Relaxed structures from a DFT study of these cases:
- a single Cu adatom on Si(111), with one CH3 on each top Si atom
- a 2-atom Cu cluster on Si(111), with one CH3 on each top Si atom
- a 3-atom Cu cluster on Si(111), with one CH3 on each top Si atom
- a 4-atom Cu cluster on Si(111), with one CH3 on each top Si atom
- a 5-atom Cu cluster on Si(111), with one CH3 on each top Si atom
- a 6-atom Cu cluster on Si(111), with one CH3 on each top Si atom

They can include metastable forms and reference structures, such as a clean host or a free molecule. Learned potentials proposed many of the starting structures, and made any amorphous part.

A slab (C9CuH36Si54, net moment 0.1 μB), relaxed in r2SCAN+rVV10 with the first 27 atoms held:
100
Lattice="11.531 0 0 -5.7655 9.9861 0 0 0 29.4" pbc="T T F"
H 1.919 1.111 2
H 5.762 1.111 2
H 9.606 1.111 2
H -0.003 4.44 2
H 3.841 4.44 2
H 7.684 4.44 2
H -1.925 7.769 2
H 1.919 7.769 2
H 5.762 7.769 2
Si 1.919 1.111 3.496
Si 5.762 1.111 3.496
Si 9.606 1.111 3.496
Si -0.003 4.44 3.496
Si 3.841 4.44 3.496
Si 7.684 4.44 3.496
Si -1.925 7.769 3.496
Si 1.919 7.769 3.496
Si 5.762 7.769 3.496
Si 3.841 0.002 4.28
Si 7.684 0.002 4.28
Si 11.528 0.002 4.28
Si 1.919 3.33 4.28
Si 5.762 3.33 4.28
Si 9.606 3.33 4.28
Si -0.003 6.659 4.28
Si 3.841 6.659 4.28
Si 7.684 6.659 4.28
Si 3.841 0.002 6.628
Si 1.928 3.333 6.627
Si 5.753 3.333 6.627
Si 9.606 3.33 6.63
Si 0.004 6.666 6.627
Si 3.841 6.659 6.626
Si 7.677 6.667 6.627
Si 1.916 9.978 6.627
Si 5.765 9.978 6.627
Si 0.019 2.208 7.402
Si 3.841 2.218 7.407
Si 7.661 2.208 7.401
Si -1.925 5.575 7.401
Si 1.921 5.551 7.405
Si 5.76 5.551 7.405
Si -3.844 8.88 7.406
Si -0.005 8.879 7.406
Si 3.841 8.876 7.405
Cu -1.919 3.327 9.116
Si 5.757 5.553 9.75
Si 0.068 2.178 9.766
Si 3.841 2.225 9.754
Si 7.615 2.182 9.765
Si -1.923 5.628 9.765
Si 1.926 5.552 9.75
Si -3.85 8.874 9.754
Si 0.002 8.876 9.754
Si 3.841 8.871 9.75
Si 9.606 1.106 10.527
Si 0.003 4.441 10.527
Si 3.842 4.441 10.545
Si 7.681 4.443 10.526
Si 1.921 7.767 10.544
Si 5.762 7.768 10.545
Si 1.977 1.077 10.569
Si 5.707 1.078 10.568
Si -1.924 7.833 10.568
C 9.609 1.142 12.432
C -0.031 4.428 12.432
C 7.709 4.421 12.431
C 1.932 1.103 12.472
C 5.748 1.104 12.471
C 3.84 4.44 12.451
C -1.925 7.784 12.471
C 1.919 7.769 12.451
C 5.762 7.768 12.451
H 10.217 0.322 12.818
H 0.909 1.004 12.837
H 8.599 1.031 12.83
H 6.175 2.04 12.837
H 10.025 2.075 12.813
H 0.569 3.609 12.831
H 4.452 3.626 12.841
H 8.309 3.595 12.814
H -1.048 4.322 12.814
H 2.828 4.316 12.84
H 6.695 4.305 12.818
H 0.376 5.365 12.818
H 4.239 5.378 12.841
H 8.117 5.352 12.829
H -1.328 6.947 12.838
H 2.531 6.955 12.842
H 6.375 6.953 12.84
H 0.907 7.647 12.841
H 4.751 7.645 12.842
H 2.318 8.707 12.84
H 6.162 8.705 12.841
H 2.519 0.281 12.886
H 6.354 0.283 12.858
H 4.743 1.008 12.884
H 2.34 2.038 12.858
H -2.939 7.671 12.857
H -1.506 8.704 12.884

A slab (C9CuH36Si54), relaxed in PBEsol with the first 27 atoms held:
100
Lattice="11.531 0 0 -5.7655 9.9861 0 0 0 29.4" pbc="T T F"
H 1.919 1.111 2
H 5.762 1.111 2
H 9.606 1.111 2
H -0.003 4.44 2
H 3.841 4.44 2
H 7.684 4.44 2
H -1.925 7.769 2
H 1.919 7.769 2
H 5.762 7.769 2
Si 1.919 1.111 3.496
Si 5.762 1.111 3.496
Si 9.606 1.111 3.496
Si -0.003 4.44 3.496
Si 3.841 4.44 3.496
Si 7.684 4.44 3.496
Si -1.925 7.769 3.496
Si 1.919 7.769 3.496
Si 5.762 7.769 3.496
Si 3.841 0.002 4.28
Si 7.684 0.002 4.28
Si 11.528 0.002 4.28
Si 1.919 3.33 4.28
Si 5.762 3.33 4.28
Si 9.606 3.33 4.28
Si -0.003 6.659 4.28
Si 3.841 6.659 4.28
Si 7.684 6.659 4.28
Si 3.841 0.002 6.625
Si 1.928 3.333 6.624
Si 5.753 3.333 6.624
Si 9.606 3.33 6.626
Si 0.004 6.666 6.624
Si 3.841 6.659 6.623
Si 7.677 6.667 6.624
Si 1.916 9.978 6.624
Si 5.765 9.978 6.624
Si 0.019 2.208 7.395
Si 3.841 2.218 7.4
Si 7.661 2.208 7.394
Si -1.925 5.575 7.394
Si 1.921 5.551 7.399
Si 5.76 5.551 7.399
Si -3.844 8.88 7.4
Si -0.005 8.879 7.4
Si 3.841 8.876 7.399
Cu -1.919 3.327 9.107
Si 3.841 2.225 9.745
Si 1.926 5.552 9.742
Si 5.757 5.553 9.741
Si -3.85 8.874 9.745
Si 0.002 8.876 9.745
Si 3.841 8.871 9.742
Si 0.068 2.178 9.758
Si 7.615 2.182 9.756
Si -1.923 5.628 9.757
Si 9.606 1.106 10.517
Si 0.003 4.441 10.517
Si 3.842 4.441 10.534
Si 7.681 4.443 10.516
Si 1.921 7.767 10.534
Si 5.762 7.768 10.534
Si 1.977 1.077 10.559
Si 5.707 1.078 10.558
Si -1.924 7.833 10.558
C 9.609 1.142 12.421
C -0.031 4.428 12.422
C 3.84 4.44 12.44
C 7.709 4.421 12.421
C 1.919 7.769 12.44
C 5.762 7.768 12.44
C 1.932 1.103 12.461
C 5.748 1.104 12.46
C -1.925 7.784 12.46
H 6.391 0.299 12.849
H 10.255 0.338 12.809
H 0.904 0.963 12.828
H 8.595 0.99 12.821
H 2.307 2.063 12.849
H 6.142 2.064 12.827
H 9.992 2.1 12.804
H 0.607 3.625 12.822
H 4.49 3.642 12.832
H 8.347 3.611 12.805
H -1.052 4.281 12.805
H 2.823 4.275 12.831
H 6.69 4.264 12.809
H 0.343 5.389 12.809
H 4.206 5.402 12.832
H 8.084 5.376 12.82
H -1.291 6.963 12.829
H 2.568 6.971 12.833
H 6.413 6.969 12.831
H -2.944 7.63 12.848
H 0.902 7.606 12.832
H 4.746 7.604 12.833
H 2.285 8.732 12.831
H 6.129 8.73 12.832
H 2.557 0.298 12.877
H 4.738 0.967 12.875
H -1.539 8.728 12.875

A slab (C9CuH36Si54), relaxed in rev-vdW-DF2 with the first 27 atoms held:
100
Lattice="11.531 0 0 -5.7655 9.9861 0 0 0 29.4" pbc="T T F"
H 1.919 1.111 2
H 5.762 1.111 2
H 9.606 1.111 2
H -0.003 4.44 2
H 3.841 4.44 2
H 7.684 4.44 2
H -1.925 7.769 2
H 1.919 7.769 2
H 5.762 7.769 2
Si 1.919 1.111 3.496
Si 5.762 1.111 3.496
Si 9.606 1.111 3.496
Si -0.003 4.44 3.496
Si 3.841 4.44 3.496
Si 7.684 4.44 3.496
Si -1.925 7.769 3.496
Si 1.919 7.769 3.496
Si 5.762 7.769 3.496
Si 3.841 0.002 4.28
Si 7.684 0.002 4.28
Si 11.528 0.002 4.28
Si 1.919 3.33 4.28
Si 5.762 3.33 4.28
Si 9.606 3.33 4.28
Si -0.003 6.659 4.28
Si 3.841 6.659 4.28
Si 7.684 6.659 4.28
Si 3.841 0.002 6.637
Si 1.929 3.333 6.635
Si 5.753 3.333 6.636
Si 9.607 3.33 6.636
Si 0.004 6.666 6.635
Si 3.84 6.659 6.635
Si 7.677 6.667 6.636
Si 1.916 9.978 6.636
Si 5.765 9.978 6.635
Si 0.022 2.206 7.42
Si 3.841 2.218 7.425
Si 7.66 2.207 7.421
Si -1.925 5.578 7.421
Si 1.921 5.551 7.423
Si 5.76 5.551 7.423
Si -3.845 8.88 7.424
Si -0.006 8.88 7.425
Si 3.84 8.876 7.423
Cu 9.604 3.332 9.111
Si 0.069 2.178 9.796
Si 3.84 2.226 9.781
Si 7.61 2.18 9.797
Si -1.924 5.635 9.797
Si 1.925 5.553 9.777
Si 5.755 5.554 9.777
Si -3.852 8.876 9.78
Si 0.001 8.877 9.781
Si 3.84 8.871 9.777
Si 1.978 1.077 10.604
Si 5.702 1.077 10.605
Si 9.605 1.105 10.562
Si 0.003 4.443 10.561
Si 3.84 4.442 10.578
Si 7.678 4.445 10.563
Si -1.925 7.838 10.605
Si 1.92 7.768 10.578
Si 5.76 7.768 10.578
C 1.934 1.103 12.518
C 5.747 1.103 12.518
C 9.61 1.14 12.478
C -0.031 4.429 12.477
C 3.838 4.441 12.494
C 7.706 4.423 12.479
C -1.925 7.787 12.518
C 1.92 7.77 12.494
C 5.763 7.767 12.494
H 2.541 0.287 12.936
H 6.373 0.287 12.907
H 10.237 0.326 12.869
H 0.905 0.983 12.886
H 4.737 0.984 12.935
H 8.594 1.011 12.876
H 2.326 2.053 12.906
H 6.157 2.053 12.887
H 10.01 2.088 12.862
H 0.589 3.614 12.877
H 4.473 3.635 12.889
H 8.327 3.602 12.863
H -1.052 4.303 12.861
H 2.821 4.294 12.886
H 6.687 4.288 12.869
H 0.362 5.379 12.868
H 4.218 5.394 12.888
H 8.102 5.368 12.877
H -1.308 6.956 12.887
H 2.555 6.964 12.888
H 6.398 6.96 12.886
H 0.904 7.624 12.888
H 4.747 7.62 12.888
H -2.945 7.652 12.906
H -1.523 8.721 12.936
H 2.301 8.724 12.886
H 6.143 8.72 12.888

A slab (C9Cu2H36Si54), relaxed in r2SCAN+rVV10 with the first 27 atoms held:
101
Lattice="11.531 0 0 -5.7655 9.9861 0 0 0 29.4" pbc="T T F"
H 1.919 1.111 2
H 5.762 1.111 2
H 9.606 1.111 2
H -0.003 4.44 2
H 3.841 4.44 2
H 7.684 4.44 2
H -1.925 7.769 2
H 1.919 7.769 2
H 5.762 7.769 2
Si 1.919 1.111 3.496
Si 5.762 1.111 3.496
Si 9.606 1.111 3.496
Si -0.003 4.44 3.496
Si 3.841 4.44 3.496
Si 7.684 4.44 3.496
Si -1.925 7.769 3.496
Si 1.919 7.769 3.496
Si 5.762 7.769 3.496
Si 3.841 0.002 4.28
Si 7.684 0.002 4.28
Si 11.528 0.002 4.28
Si 1.919 3.33 4.28
Si 5.762 3.33 4.28
Si 9.606 3.33 4.28
Si -0.003 6.659 4.28
Si 3.841 6.659 4.28
Si 7.684 6.659 4.28
Si 3.839 0.002 6.629
Si 7.683 0 6.628
Si 11.526 0.001 6.628
Si 1.917 3.33 6.629
Si 5.76 3.328 6.628
Si 9.606 3.329 6.629
Si -0.003 6.661 6.627
Si 3.835 6.659 6.626
Si 7.682 6.66 6.628
Si -0.003 2.22 7.413
Si 3.839 2.22 7.414
Si 7.683 2.219 7.411
Si 1.915 5.548 7.416
Si -1.925 5.551 7.406
Si 5.757 5.55 7.404
Si -3.848 8.879 7.413
Si -0.005 8.879 7.414
Si 3.839 8.876 7.41
Si -0.004 2.22 9.761
Si 3.838 2.22 9.763
Si 7.684 2.209 9.761
Si 1.913 5.55 9.767
Si -1.914 5.558 9.754
Si 5.745 5.558 9.751
Si -3.849 8.88 9.761
Si -0.004 8.88 9.763
Si 3.836 8.876 9.758
Si 7.679 4.447 10.49
Si 1.917 1.111 10.555
Si 5.758 1.111 10.56
Si 9.61 1.105 10.551
Si -0.006 4.435 10.559
Si 3.834 4.437 10.556
Si -1.927 7.774 10.553
Si 1.916 7.769 10.556
Si 5.76 7.772 10.552
C 7.649 4.47 12.414
C 1.921 1.104 12.46
C 5.759 1.109 12.465
C 9.63 1.076 12.451
C -0.022 4.428 12.464
C 3.82 4.437 12.461
C -1.923 7.77 12.458
C 1.915 7.771 12.461
C 5.761 7.758 12.457
H 6.97 3.648 12.73
H 1.321 0.279 12.849
H 9.016 0.267 12.848
H 10.645 0.947 12.831
H 2.934 0.994 12.849
H 3.199 3.624 12.842
H 8.693 4.321 12.766
H 3.416 5.374 12.849
H 7.27 5.418 12.797
H 5.158 6.935 12.845
H -0.911 7.65 12.848
H 6.774 7.649 12.849
H 5.179 0.27 12.855
H 6.771 1.027 12.868
H 1.507 2.032 12.858
H 5.32 2.025 12.865
H 9.242 2.006 12.886
H -0.635 3.612 12.855
H 0.986 4.302 12.863
H 4.821 4.309 12.875
H -0.422 5.363 12.861
H -2.533 6.958 12.858
H 1.301 6.959 12.853
H 2.926 7.646 12.853
H -2.322 8.707 12.851
H 1.521 8.71 12.853
H 5.351 8.687 12.856
Cu 7.983 3.455 14.307
Cu 8.249 2.52 16.272

A slab (C9Cu2H36Si54), relaxed in r2SCAN+rVV10 with the first 27 atoms held:
101
Lattice="11.531 0 0 -5.7655 9.9861 0 0 0 29.4" pbc="T T F"
H 1.919 1.111 2
H 5.762 1.111 2
H 9.606 1.111 2
H -0.003 4.44 2
H 3.841 4.44 2
H 7.684 4.44 2
H -1.925 7.769 2
H 1.919 7.769 2
H 5.762 7.769 2
Si 1.919 1.111 3.496
Si 5.762 1.111 3.496
Si 9.606 1.111 3.496
Si -0.003 4.44 3.496
Si 3.841 4.44 3.496
Si 7.684 4.44 3.496
Si -1.925 7.769 3.496
Si 1.919 7.769 3.496
Si 5.762 7.769 3.496
Si 3.841 0.002 4.28
Si 7.684 0.002 4.28
Si 11.528 0.002 4.28
Si 1.919 3.33 4.28
Si 5.762 3.33 4.28
Si 9.606 3.33 4.28
Si -0.003 6.659 4.28
Si 3.841 6.659 4.28
Si 7.684 6.659 4.28
Si 7.685 0 6.628
Si 11.528 0.001 6.628
Si 1.917 3.329 6.627
Si 5.764 3.328 6.628
Si 9.607 3.329 6.627
Si -0.004 6.662 6.625
Si 3.843 6.659 6.628
Si 7.685 6.658 6.627
Si -1.926 9.984 6.627
Si -0.003 2.219 7.411
Si 3.84 2.217 7.404
Si 7.686 2.218 7.41
Si -1.922 5.549 7.407
Si 5.764 5.548 7.41
Si 1.917 5.551 7.401
Si -3.848 8.876 7.413
Si -0.003 8.88 7.413
Si 3.842 8.877 7.412
Si 1.906 5.558 9.748
Si -0.003 2.219 9.759
Si 3.841 2.206 9.752
Si 7.689 2.218 9.759
Si -1.922 5.552 9.754
Si 5.775 5.551 9.761
Si -3.846 8.874 9.763
Si -0.003 8.881 9.763
Si 3.844 8.877 9.762
Si -0.004 4.438 10.547
Si 3.835 4.439 10.491
Si 7.697 4.435 10.546
Si 1.917 1.108 10.55
Si 5.768 1.114 10.554
Si 9.609 1.109 10.552
Si -1.923 7.767 10.552
Si 1.921 7.773 10.551
Si 5.764 7.767 10.558
C 3.791 4.443 12.415
C 7.732 4.435 12.445
C 1.916 1.101 12.456
C 5.756 1.123 12.459
C 9.611 1.109 12.457
C 0.005 4.442 12.453
C -1.927 7.763 12.457
C 1.91 7.78 12.456
C 5.756 7.757 12.464
H 2.525 0.283 12.845
H 10.204 0.279 12.847
H 0.903 0.976 12.842
H 4.743 0.992 12.845
H 10.034 2.035 12.849
H 0.596 3.612 12.845
H 4.407 3.584 12.762
H 8.355 3.627 12.832
H -1.006 4.345 12.849
H 2.775 4.328 12.794
H 0.428 5.37 12.842
H 4.193 5.423 12.751
H 8.119 5.376 12.84
H -1.321 6.944 12.848
H -2.939 7.643 12.846
H 0.894 7.668 12.841
H 2.311 8.718 12.843
H 6.369 0.315 12.859
H 8.598 1.012 12.851
H 2.313 2.034 12.86
H 6.146 2.062 12.86
H 6.732 4.298 12.881
H 6.323 6.913 12.865
H 2.512 6.968 12.867
H 4.739 7.685 12.853
H -1.523 8.697 12.851
H 6.196 8.672 12.865
Cu 4.93 4.561 14.28
Cu 5.955 4.689 16.215

A slab (C9Cu2H36Si54), relaxed in PBEsol with the first 27 atoms held:
101
Lattice="11.531 0 0 -5.7655 9.9861 0 0 0 29.4" pbc="T T F"
H 1.919 1.111 2
H 5.762 1.111 2
H 9.606 1.111 2
H -0.003 4.44 2
H 3.841 4.44 2
H 7.684 4.44 2
H -1.925 7.769 2
H 1.919 7.769 2
H 5.762 7.769 2
Si 1.919 1.111 3.496
Si 5.762 1.111 3.496
Si 9.606 1.111 3.496
Si -0.003 4.44 3.496
Si 3.841 4.44 3.496
Si 7.684 4.44 3.496
Si -1.925 7.769 3.496
Si 1.919 7.769 3.496
Si 5.762 7.769 3.496
Si 3.841 0.002 4.28
Si 7.684 0.002 4.28
Si 11.528 0.002 4.28
Si 1.919 3.33 4.28
Si 5.762 3.33 4.28
Si 9.606 3.33 4.28
Si -0.003 6.659 4.28
Si 3.841 6.659 4.28
Si 7.684 6.659 4.28
Si 3.841 0.002 6.625
Si 7.685 0 6.625
Si 11.528 0.001 6.625
Si -1.923 3.329 6.626
Si 1.919 3.329 6.626
Si 5.763 3.328 6.626
Si -0.001 6.661 6.624
Si 3.837 6.659 6.624
Si 7.683 6.66 6.625
Si -0.002 2.219 7.409
Si 3.841 2.22 7.408
Si 7.686 2.219 7.408
Si 1.917 5.548 7.409
Si 5.759 5.55 7.399
Si -1.924 5.551 7.4
Si -3.846 8.879 7.406
Si -0.003 8.879 7.408
Si 3.841 8.876 7.405
Si -1.91 5.559 9.746
Si 5.748 5.558 9.746
Si -0.002 2.218 9.756
Si 3.842 2.219 9.755
Si 7.688 2.208 9.757
Si 1.917 5.55 9.756
Si -3.846 8.88 9.753
Si 0 8.88 9.755
Si 3.839 8.878 9.752
Si 1.921 1.111 10.548
Si -0.002 4.435 10.547
Si 3.836 4.437 10.547
Si 7.684 4.446 10.483
Si -1.924 7.775 10.545
Si 1.919 7.768 10.547
Si 5.763 7.773 10.544
Si 5.761 1.111 10.553
Si 9.613 1.106 10.554
C 7.659 4.468 12.41
C -1.919 7.776 12.449
C 5.766 7.762 12.449
C 1.927 1.106 12.452
C 5.76 1.11 12.458
C 9.628 1.058 12.455
C -0.021 4.435 12.451
C 3.816 4.44 12.451
C 1.917 7.767 12.45
H 6.945 3.652 12.716
H 8.718 4.283 12.748
H 9.02 0.221 12.833
H 1.286 0.302 12.845
H 5.157 0.275 12.85
H 10.652 0.933 12.839
H 2.945 0.95 12.841
H -0.675 3.641 12.846
H 3.15 3.65 12.832
H -0.383 5.398 12.844
H 3.452 5.404 12.839
H 7.303 5.438 12.792
H 1.26 6.974 12.841
H 5.122 6.958 12.84
H -0.904 7.601 12.84
H 2.93 7.593 12.845
H 6.784 7.607 12.841
H -2.271 8.743 12.841
H 1.56 8.731 12.847
H 5.394 8.718 12.849
H 6.779 1.01 12.866
H 5.333 2.044 12.857
H 9.22 1.982 12.915
H 1.553 2.062 12.851
H 0.989 4.266 12.855
H 4.817 4.262 12.873
H -2.576 6.99 12.853
Cu 7.966 3.489 14.263
Cu 8.192 2.613 16.266

A slab (C9Cu2H36Si54), relaxed in rev-vdW-DF2 with the first 27 atoms held:
101
Lattice="11.531 0 0 -5.7655 9.9861 0 0 0 29.4" pbc="T T F"
H 1.919 1.111 2
H 5.762 1.111 2
H 9.606 1.111 2
H -0.003 4.44 2
H 3.841 4.44 2
H 7.684 4.44 2
H -1.925 7.769 2
H 1.919 7.769 2
H 5.762 7.769 2
Si 1.919 1.111 3.496
Si 5.762 1.111 3.496
Si 9.606 1.111 3.496
Si -0.003 4.44 3.496
Si 3.841 4.44 3.496
Si 7.684 4.44 3.496
Si -1.925 7.769 3.496
Si 1.919 7.769 3.496
Si 5.762 7.769 3.496
Si 3.841 0.002 4.28
Si 7.684 0.002 4.28
Si 11.528 0.002 4.28
Si 1.919 3.33 4.28
Si 5.762 3.33 4.28
Si 9.606 3.33 4.28
Si -0.003 6.659 4.28
Si 3.841 6.659 4.28
Si 7.684 6.659 4.28
Si 3.841 0.002 6.637
Si 7.685 0.001 6.637
Si 11.528 0.001 6.636
Si -1.923 3.329 6.637
Si 1.919 3.33 6.637
Si 5.762 3.329 6.637
Si -0.001 6.661 6.635
Si 3.837 6.66 6.635
Si 7.684 6.661 6.636
Si -0.002 2.22 7.43
Si 3.84 2.22 7.43
Si 7.686 2.22 7.429
Si 1.918 5.549 7.43
Si -1.923 5.551 7.422
Si 5.759 5.551 7.421
Si -3.847 8.879 7.43
Si -0.003 8.879 7.43
Si 3.841 8.878 7.43
Si -0.003 2.22 9.787
Si 3.839 2.22 9.787
Si 7.686 2.207 9.787
Si -1.913 5.557 9.778
Si 1.917 5.551 9.787
Si 5.748 5.557 9.777
Si -3.847 8.88 9.787
Si -0.002 8.879 9.787
Si 3.84 8.878 9.788
Si 7.682 4.444 10.524
Si 1.918 1.112 10.586
Si 5.758 1.111 10.587
Si 9.611 1.108 10.593
Si -0.001 4.438 10.583
Si 3.836 4.438 10.585
Si -1.925 7.772 10.585
Si 1.918 7.769 10.586
Si 5.763 7.771 10.585
C 1.922 1.111 12.501
C 5.768 1.102 12.501
C 9.624 1.101 12.506
C -0.012 4.427 12.497
C 3.828 4.438 12.499
C 7.662 4.477 12.461
C -1.92 7.769 12.499
C 1.917 7.764 12.5
C 5.766 7.761 12.5
H 7 3.643 12.793
H 8.715 4.335 12.802
H 7.273 5.437 12.828
H 1.301 0.295 12.897
H 5.138 0.291 12.893
H 9.005 0.289 12.915
H 2.941 0.98 12.893
H 6.784 0.953 12.893
H 10.644 0.974 12.896
H 5.385 2.048 12.912
H 9.233 2.044 12.921
H 1.527 2.057 12.898
H -0.621 3.595 12.879
H 3.183 3.637 12.887
H 1.004 4.305 12.897
H 4.837 4.279 12.908
H -0.423 5.362 12.906
H 3.454 5.393 12.893
H 5.149 6.94 12.893
H -2.554 6.967 12.901
H 1.283 6.956 12.891
H -0.904 7.621 12.891
H 2.932 7.616 12.895
H 6.786 7.636 12.894
H -2.297 8.723 12.895
H 1.538 8.716 12.898
H 5.367 8.703 12.901
Cu 7.981 3.703 14.524
Cu 8.391 3.007 16.598

A slab (C9Cu3H36Si54, net moment 1 μB), relaxed in r2SCAN+rVV10 with the first 27 atoms held:
102
Lattice="11.531 0 0 -5.7655 9.9861 0 0 0 29.4" pbc="T T F"
H 1.919 1.111 2
H 5.762 1.111 2
H 9.606 1.111 2
H -0.003 4.44 2
H 3.841 4.44 2
H 7.684 4.44 2
H -1.925 7.769 2
H 1.919 7.769 2
H 5.762 7.769 2
Si 1.919 1.111 3.496
Si 5.762 1.111 3.496
Si 9.606 1.111 3.496
Si -0.003 4.44 3.496
Si 3.841 4.44 3.496
Si 7.684 4.44 3.496
Si -1.925 7.769 3.496
Si 1.919 7.769 3.496
Si 5.762 7.769 3.496
Si 3.841 0.002 4.28
Si 7.684 0.002 4.28
Si 11.528 0.002 4.28
Si 1.919 3.33 4.28
Si 5.762 3.33 4.28
Si 9.606 3.33 4.28
Si -0.003 6.659 4.28
Si 3.841 6.659 4.28
Si 7.684 6.659 4.28
Si 7.683 0.002 6.629
Si 11.526 0.002 6.629
Si 1.916 3.33 6.629
Si 5.763 3.33 6.629
Si 9.605 3.33 6.629
Si -3.846 6.663 6.626
Si -0.006 6.66 6.628
Si 3.838 6.661 6.629
Si -1.926 9.985 6.627
Si -0.005 2.22 7.415
Si 3.84 2.219 7.405
Si 7.684 2.22 7.415
Si -1.928 5.55 7.412
Si 1.916 5.55 7.411
Si 5.764 5.553 7.404
Si -3.849 8.88 7.415
Si -0.004 8.878 7.414
Si 3.839 8.88 7.415
Si -0.007 2.22 9.765
Si 3.839 2.203 9.754
Si 7.684 2.22 9.764
Si -1.928 5.553 9.761
Si 1.905 5.555 9.763
Si 5.776 5.56 9.752
Si -3.848 8.88 9.766
Si -0.006 8.876 9.764
Si 3.838 8.88 9.765
Si 3.846 4.438 10.487
Si 1.913 1.112 10.558
Si 5.765 1.108 10.555
Si 9.604 1.111 10.56
Si -0.013 4.438 10.554
Si 7.685 4.438 10.554
Si -1.927 7.769 10.558
Si 1.918 7.773 10.559
Si 5.76 7.774 10.559
C 3.884 4.452 12.412
C 1.929 1.119 12.461
C 5.761 1.106 12.461
C 9.601 1.117 12.465
C -0.044 4.444 12.455
C 7.668 4.447 12.46
C -1.928 7.768 12.462
C 1.912 7.776 12.463
C 5.766 7.788 12.464
H 3.509 5.454 12.719
H 2.942 0.984 12.847
H -0.676 3.643 12.843
H 3.235 3.611 12.75
H 4.896 4.312 12.792
H -0.423 5.39 12.845
H 7.246 5.376 12.844
H 5.375 8.733 12.843
H 1.313 0.313 12.863
H 5.158 0.284 12.851
H 9.009 0.29 12.86
H 6.773 0.994 12.853
H 10.614 1.024 12.862
H 5.351 2.036 12.86
H 9.178 2.046 12.851
H 1.545 2.057 12.87
H 7.075 3.618 12.851
H 0.953 4.293 12.887
H 8.678 4.349 12.862
H 1.324 6.949 12.866
H -2.538 6.951 12.853
H 5.151 6.989 12.882
H -0.918 7.649 12.857
H 2.921 7.687 12.87
H 6.778 7.667 12.853
H -2.332 8.703 12.854
H 1.485 8.703 12.851
Cu 2.856 4.629 14.287
Cu 1.655 3.688 15.969
Cu 2.359 5.916 16.087

A slab (C9Cu3H36Si54, net moment 1 μB), relaxed in r2SCAN+rVV10 with the first 27 atoms held:
102
Lattice="11.531 0 0 -5.7655 9.9861 0 0 0 29.4" pbc="T T F"
H 1.919 1.111 2
H 5.762 1.111 2
H 9.606 1.111 2
H -0.003 4.44 2
H 3.841 4.44 2
H 7.684 4.44 2
H -1.925 7.769 2
H 1.919 7.769 2
H 5.762 7.769 2
Si 1.919 1.111 3.496
Si 5.762 1.111 3.496
Si 9.606 1.111 3.496
Si -0.003 4.44 3.496
Si 3.841 4.44 3.496
Si 7.684 4.44 3.496
Si -1.925 7.769 3.496
Si 1.919 7.769 3.496
Si 5.762 7.769 3.496
Si 3.841 0.002 4.28
Si 7.684 0.002 4.28
Si 11.528 0.002 4.28
Si 1.919 3.33 4.28
Si 5.762 3.33 4.28
Si 9.606 3.33 4.28
Si -0.003 6.659 4.28
Si 3.841 6.659 4.28
Si 7.684 6.659 4.28
Si 3.84 0.002 6.627
Si 7.683 0.002 6.628
Si 11.528 -0.001 6.625
Si 1.92 3.331 6.628
Si 5.762 3.331 6.628
Si 9.604 3.329 6.628
Si -0.003 6.661 6.628
Si 3.841 6.661 6.628
Si 7.681 6.661 6.626
Si -0.002 2.219 7.404
Si 3.841 2.22 7.413
Si 7.683 2.22 7.413
Si 5.762 5.55 7.412
Si -1.927 5.55 7.405
Si 1.919 5.551 7.412
Si -3.846 8.879 7.413
Si -0.004 8.879 7.413
Si 3.841 8.88 7.41
Si -0.002 2.204 9.752
Si 3.843 2.221 9.761
Si 7.683 2.221 9.762
Si -1.939 5.558 9.752
Si 1.929 5.557 9.763
Si 5.762 5.552 9.76
Si -3.847 8.878 9.762
Si -0.002 8.881 9.761
Si 3.844 8.879 9.757
Si -0.008 4.435 10.492
Si 1.925 1.11 10.554
Si 5.763 1.111 10.557
Si 9.603 1.11 10.551
Si 3.846 4.437 10.554
Si 7.681 4.439 10.554
Si -1.923 7.772 10.552
Si 1.921 7.777 10.55
Si 5.763 7.769 10.554
C -0.028 4.406 12.418
C 1.929 1.102 12.459
C 5.765 1.11 12.462
C 9.615 1.124 12.457
C 3.85 4.435 12.457
C 7.676 4.444 12.46
C -1.939 7.76 12.455
C 1.931 7.808 12.45
C 5.751 7.772 12.458
H 1.028 4.266 12.745
H -0.472 5.375 12.744
H 1.313 0.29 12.85
H 2.941 0.969 12.845
H 10.629 1.015 12.846
H 9.204 2.059 12.843
H -0.634 3.586 12.803
H 7.074 3.621 12.849
H 4.864 4.335 12.848
H 7.258 5.374 12.847
H -2.571 6.957 12.838
H 5.144 6.954 12.849
H 5.339 8.706 12.843
H 1.575 8.766 12.832
H 5.199 0.264 12.857
H 9.014 0.308 12.861
H 6.781 1.04 12.854
H 1.543 2.038 12.869
H 5.317 2.024 12.856
H 3.262 3.608 12.86
H 8.684 4.341 12.865
H 3.431 5.358 12.864
H 1.275 7.038 12.879
H -0.94 7.619 12.876
H 2.93 7.635 12.854
H 6.76 7.662 12.859
H -2.325 8.701 12.851
Cu 0.647 5.306 14.259
Cu 2.161 5.361 15.951
Cu 0.288 6.759 15.968
